Relaxed structures from a DFT study of SiH3(NMe2) adsorbed on a free monolayer of WSe2

They can include metastable forms and reference structures, such as a clean host or a free molecule. Learned potentials proposed many of the starting structures, and made any amorphous part.

A slab (C2H9NSe32SiW16), relaxed in r2SCAN+rVV10 with the first atom held:
61
Lattice="13.1999 0 0 -6.5999 11.4314 0 0 0 24" pbc="T T F"
Se 1.65 0.953 5
Se 4.953 0.952 4.999
Se 8.253 0.953 5
Se 11.553 0.954 5.001
Se 0.001 3.809 4.998
Se 3.301 3.81 4.997
Se 6.603 3.81 4.998
Se 9.902 3.811 4.999
Se -1.648 6.669 5
Se 1.652 6.67 4.999
Se 4.952 6.67 4.998
Se 8.252 6.669 5.001
Se -3.298 9.526 5
Se 0.002 9.527 5
Se 3.302 9.527 5
Se 6.602 9.527 5
W 0.003 1.907 6.668
W 3.302 1.904 6.662
W 6.602 1.906 6.664
W 9.902 1.906 6.664
W -1.648 4.763 6.663
W 1.65 4.764 6.662
W 4.952 4.764 6.66
W 8.252 4.763 6.664
W -3.298 7.622 6.665
W 0.002 7.622 6.664
W 3.302 7.622 6.664
W 6.602 7.622 6.665
W -4.948 10.479 6.663
W -1.648 10.479 6.664
W 1.652 10.479 6.665
W 4.952 10.479 6.665
Se 1.655 0.953 8.328
Se 4.952 0.953 8.328
Se 8.252 0.954 8.329
Se 11.551 0.952 8.329
Se 0.003 3.814 8.328
Se 3.301 3.811 8.321
Se 6.6 3.811 8.328
Se 9.903 3.811 8.33
Se -1.647 6.667 8.329
Se 1.652 6.669 8.328
Se 4.951 6.667 8.328
Se 8.252 6.668 8.329
Se -3.299 9.528 8.329
Se 0.002 9.527 8.329
Se 3.302 9.526 8.329
Se 6.603 9.528 8.33
H 2.435 4.721 11.05
H 3.682 2.635 11.051
H 0.276 0.597 11.269
H -0.973 2.703 11.275
H 2.849 1.115 11.402
N 1.623 2.82 11.416
H 0.705 4.708 11.414
C 2.901 2.174 11.666
C 1.664 4.251 11.67
Si 0.184 1.964 11.838
H 3.218 2.252 12.717
H 1.891 4.49 12.72
H -0.031 1.832 13.311

A slab (C2H9NSe32SiW16), relaxed in r2SCAN+rVV10 with the first atom held:
61
Lattice="13.1999 0 0 -6.5999 11.4314 0 0 0 24" pbc="T T F"
Se 1.65 0.953 5
Se 4.953 0.953 5.001
Se 8.253 0.954 5.003
Se 11.553 0.954 5.004
Se 0.002 3.81 5.001
Se 3.301 3.811 4.998
Se 6.604 3.811 5.001
Se 9.902 3.811 5.003
Se -1.648 6.67 5.003
Se 1.652 6.671 5.001
Se 4.953 6.671 5.001
Se 8.252 6.669 5.004
Se -3.298 9.527 5.003
Se 0.002 9.528 5.003
Se 3.302 9.528 5.002
Se 6.602 9.527 5.002
W 0.004 1.907 6.669
W 3.302 1.905 6.663
W 6.602 1.906 6.666
W 9.903 1.906 6.668
W -1.647 4.764 6.666
W 1.651 4.765 6.664
W 4.952 4.764 6.662
W 8.252 4.764 6.668
W -3.298 7.622 6.668
W 0.002 7.622 6.666
W 3.303 7.622 6.666
W 6.602 7.622 6.667
W -4.948 10.48 6.665
W -1.648 10.48 6.667
W 1.652 10.48 6.667
W 4.953 10.479 6.667
Se 1.656 0.954 8.331
Se 4.952 0.954 8.33
Se 8.252 0.954 8.332
Se 11.552 0.952 8.332
Se 0.004 3.814 8.33
Se 3.301 3.811 8.323
Se 6.599 3.812 8.331
Se 9.904 3.811 8.333
Se -1.647 6.668 8.332
Se 1.652 6.67 8.33
Se 4.951 6.667 8.33
Se 8.252 6.669 8.332
Se -3.299 9.529 8.332
Se 0.002 9.527 8.332
Se 3.303 9.527 8.331
Se 6.603 9.528 8.332
H 2.435 4.827 11.032
H 3.832 2.84 11.11
H -0.813 2.55 11.218
H 0.594 0.552 11.404
N 1.76 2.881 11.44
H 0.709 4.699 11.391
H 3.107 1.269 11.476
C 3.078 2.333 11.722
C 1.696 4.317 11.661
Si 0.375 1.944 11.869
H 1.901 4.595 12.706
H 3.371 2.452 12.777
H 0.11 1.901 13.34

A slab (C2H9NSe32SiW16), relaxed in r2SCAN+rVV10 with the first atom held:
61
Lattice="13.1999 0 0 -6.5999 11.4314 0 0 0 24" pbc="T T F"
Se 1.65 0.953 5
Se 4.949 0.953 5.002
Se 8.248 0.952 5.001
Se 11.55 0.952 5
Se 0.001 3.811 5.001
Se 3.3 3.811 5.002
Se 6.598 3.811 5.001
Se 9.9 3.811 4.998
Se -1.651 6.669 5.001
Se 1.65 6.669 5.003
Se 4.949 6.669 5.002
Se 8.25 6.669 4.999
Se -3.3 9.526 5.001
Se 0 9.526 5.002
Se 3.299 9.526 5.003
Se 6.599 9.527 5.001
W 0 1.905 6.665
W 3.299 1.905 6.666
W 6.599 1.905 6.666
W 9.9 1.906 6.662
W -1.65 4.764 6.664
W 1.65 4.763 6.666
W 4.95 4.763 6.666
W 8.25 4.764 6.663
W -3.301 7.62 6.667
W -0.001 7.621 6.666
W 3.3 7.621 6.668
W 6.601 7.621 6.665
W -4.951 10.479 6.664
W -1.651 10.479 6.666
W 1.649 10.479 6.667
W 4.95 10.479 6.666
Se 1.649 0.952 8.33
Se 4.949 0.953 8.33
Se 8.251 0.955 8.33
Se 11.549 0.955 8.33
Se -0.001 3.811 8.33
Se 3.3 3.811 8.331
Se 6.6 3.811 8.33
Se 9.899 3.811 8.324
Se -1.651 6.667 8.331
Se 1.648 6.668 8.332
Se 4.952 6.669 8.332
Se 8.249 6.666 8.329
Se -3.302 9.528 8.329
Se -0.002 9.526 8.332
Se 3.3 9.527 8.332
Se 6.601 9.526 8.331
H -2.017 4.055 11.048
H 8.788 3.632 11.141
H -2.745 7.958 11.141
H -1.4 5.669 11.421
H 7.679 4.954 11.525
N 9.708 5.486 11.475
H 8.074 7.512 11.486
C -2.164 4.934 11.686
C 8.655 4.526 11.761
Si -3.744 7.144 11.877
H -1.996 4.623 12.728
H 8.648 4.203 12.812
H -3.583 7.444 13.333
